Relaxed structures: I-42d CuAlSe2(110) on P-4m2 AlInP2(100) [zincblende (110)]

1 cell of CuAlSe2(110) on 2 of AlInP2(100), with [1-11] along [011]; the film is strained by +3.3% and +1.5% in the plane and −1.9% along its normal. The learned potential PET-MAD placed the film on the substrate, for up to three pairs of terminations. DFT then relaxed up to 6 Å on each side of the interface, with the rest of the substrate held and the rest of the film rigid, and the same atoms of each slab alone.

The interface (22 Al, 12 Cu, 10 In, 20 P and 24 Se atoms), relaxed in r2SCAN+rVV10:
88
Lattice="3.9996 5.688 0 -3.9996 5.688 0 0 0 56" pbc="T T F"
P -2.005 3.937 7.201
P 1.995 3.938 7.201
In -0.006 5.266 7.783
In -0.006 10.954 7.783
P 0 1.528 9.339
P 0 7.216 9.339
Al -1.999 8.508 9.289
Al 2.001 8.508 9.289
P -1.999 4.105 11.332
P 2.001 4.105 11.332
In 0.002 5.67 11.379
In 0.002 11.358 11.379
P 0 1.55 13.347
Al -2 2.844 13.347
Al 2 2.844 13.347
P 0 7.238 13.347
In 0 0 15.347
P -2 4.138 15.347
P 2 4.138 15.347
In 0 5.688 15.347
P 0 1.55 17.347
Al -2 2.844 17.347
Al 2 2.844 17.347
P 0 7.238 17.347
In 0 0 19.346
P -2 4.138 19.346
P 2 4.138 19.346
In 0 5.688 19.346
P -0.003 1.545 21.349
Al 1.994 2.837 21.33
Al 2.001 8.525 21.333
P -0.003 7.235 21.357
P 2.011 4.144 23.309
P -2.025 4.152 23.32
In -0.001 5.675 23.35
In -0.012 0.045 23.401
Al -1.95 2.772 25.232
Al 1.922 2.813 25.261
P -0.019 7.223 25.398
P -0.004 1.492 25.45
Se -2.01 4.315 27.234
Se 1.984 4.274 27.223
Al 0.066 5.727 27.197
Cu 3.913 5.761 27.165
Se -0.018 1.432 29.196
Se -0.005 7.106 29.178
Cu -2.007 8.505 29.153
Al 1.983 8.484 29.174
Se -2.031 4.277 31.071
Se 2.002 4.273 31.096
Cu -0.013 5.634 31.116
Al 3.978 5.671 31.11
Se -0.002 1.436 33.02
Al 1.983 2.832 33.022
Se -0.032 7.121 33.024
Cu 1.981 8.504 33.027
Se -2.002 4.281 34.96
Se 1.969 4.276 34.955
Al -0.014 5.677 34.957
Cu -0.02 11.346 34.954
Se -0.032 1.433 36.891
Cu 1.981 2.816 36.893
Se -0.002 7.124 36.886
Al 1.983 8.52 36.889
Se -2.031 4.276 38.822
Se 1.998 4.281 38.827
Cu -0.02 5.658 38.821
Al 3.985 5.677 38.824
Se -0.002 1.436 40.753
Al 1.983 2.832 40.755
Se -0.032 7.121 40.758
Cu 1.981 8.504 40.76
Se -2.002 4.281 42.694
Se 1.969 4.276 42.688
Al -0.014 5.677 42.69
Cu -0.02 11.346 42.687
Se -0.026 1.434 44.598
Al -1.982 2.86 44.636
Se 0.007 7.176 44.59
Cu 1.967 2.844 44.752
Se -2.009 4.357 46.517
Al 3.941 5.664 46.547
Se 1.886 4.408 46.59
Cu -0.164 6.042 46.724
Al -1.863 8.039 47.754
Cu 1.921 8.101 47.865
Se 0.051 1.407 48.434
Se -0.008 7.167 48.799

The strained slab of I-42d CuAlSe2(110) alone (12 Al, 12 Cu and 24 Se atoms), relaxed in r2SCAN+rVV10:
48
Lattice="3.9996 5.688 0 -3.9996 5.688 0 0 0 35.84" pbc="T T F"
Se 1.984 4.317 6.978
Se -1.958 4.252 7.342
Cu -0.087 10.947 7.904
Al 0.131 5.192 8.025
Cu 1.812 3.206 9.057
Se -0.125 7.253 9.181
Al 1.932 8.507 9.228
Se -0.017 1.513 9.258
Cu -0.036 5.685 11.018
Al -3.984 5.708 11.14
Se -2.03 4.28 11.175
Se 2.003 4.337 11.19
Se -0.002 1.436 13.083
Al 1.983 2.832 13.085
Se -0.032 7.121 13.087
Cu 1.981 8.504 13.09
Se -2.002 4.281 15.023
Se 1.969 4.276 15.018
Al -0.014 5.677 15.02
Cu -0.02 11.346 15.017
Se -0.002 7.124 16.949
Se -0.032 1.433 16.954
Cu 1.981 2.816 16.956
Al 1.983 8.52 16.952
Se -2.031 4.276 18.885
Se 1.998 4.281 18.89
Cu -0.02 5.658 18.884
Al 3.985 5.677 18.887
Se -0.002 1.436 20.816
Al 1.983 2.832 20.818
Se -0.032 7.121 20.821
Cu 1.981 8.504 20.823
Se -2.002 4.281 22.757
Se 1.969 4.276 22.751
Al -0.014 5.677 22.753
Cu -0.02 11.346 22.75
Se -0.026 1.434 24.661
Al -1.982 2.86 24.699
Se 0.007 7.176 24.653
Cu 1.967 2.844 24.815
Se -2.009 4.357 26.58
Al 3.941 5.664 26.61
Se 1.886 4.408 26.653
Cu -0.164 6.042 26.787
Al -1.863 8.039 27.817
Cu 1.921 8.101 27.928
Se 0.051 1.407 28.497
Se -0.008 7.167 28.862

The interface (22 Al, 12 Cu, 10 In, 20 P and 24 Se atoms), relaxed in r2SCAN+rVV10:
88
Lattice="3.9996 5.688 0 -3.9996 5.688 0 0 0 56" pbc="T T F"
P -0.003 1.447 7.093
P -0.003 7.135 7.093
Al -2.002 8.162 7.768
Al 1.998 8.162 7.768
In 0.002 0.021 9.218
In 0.002 5.709 9.218
P -2 4.163 9.386
P 2 4.163 9.386
P 0.001 1.526 11.305
P 0.001 7.214 11.305
Al -1.999 8.517 11.363
Al 2.001 8.517 11.363
In 0 0 13.334
P -2 4.138 13.334
P 2 4.138 13.334
In 0 5.688 13.334
P 0 1.55 15.334
Al -2 2.844 15.334
Al 2 2.844 15.334
P 0 7.238 15.334
In 0 0 17.334
P -2 4.138 17.334
P 2 4.138 17.334
In 0 5.688 17.334
P 0 1.55 19.334
Al -2 2.844 19.334
Al 2 2.844 19.334
P 0 7.238 19.334
P -1.996 4.135 21.321
P 2 4.137 21.335
In -3.994 5.686 21.329
In -0.002 5.691 21.331
P -0.01 1.552 23.341
Al -2.002 2.87 23.334
P 0.011 7.24 23.337
Al -1.997 8.509 23.311
In 0.068 11.257 25.22
P 1.985 4.126 25.314
In -0.069 5.626 25.271
P -1.981 4.048 25.352
Cu 1.918 8.557 27.236
Al -1.923 8.518 27.278
Se 0.004 1.475 27.425
Se -0.01 7.109 27.446
Se 2.008 4.263 29.231
Se -2.012 4.24 29.274
Cu -0.016 5.616 29.333
Al 0.005 11.312 29.307
Se -0.011 1.416 31.2
Se 0.01 7.111 31.227
Cu -2.001 8.493 31.184
Al 1.998 8.493 31.209
Se -1.987 4.254 33.127
Se 1.984 4.251 33.132
Al -0.001 5.65 33.129
Cu -0.004 11.322 33.134
Se 0.013 1.411 35.068
Se -0.016 7.094 35.062
Al -1.999 8.495 35.064
Cu 1.995 8.476 35.061
Se -2.016 4.251 36.998
Se 2.013 4.255 36.993
Cu -0.004 5.634 37.001
Al -0.001 11.338 36.996
Se -0.016 1.406 38.929
Se 0.013 7.099 38.934
Cu -2.004 8.476 38.928
Al 2.001 8.495 38.931
Se -1.987 4.254 40.86
Se 1.984 4.251 40.865
Al -0.001 5.65 40.863
Cu -0.004 11.322 40.867
Se 0.013 1.411 42.801
Se -0.016 7.094 42.796
Al -1.999 8.495 42.798
Cu 1.995 8.476 42.795
Se -2.01 4.253 44.705
Se 2.022 4.307 44.697
Al -3.966 5.678 44.743
Cu -0.018 5.662 44.86
Se 0.006 1.487 46.624
Se -0.099 7.226 46.697
Al 1.957 8.482 46.654
Cu 1.851 3.172 46.831
Al 0.152 5.169 47.861
Cu -0.064 10.919 47.973
Se -1.933 4.225 48.541
Se 2.008 4.297 48.907
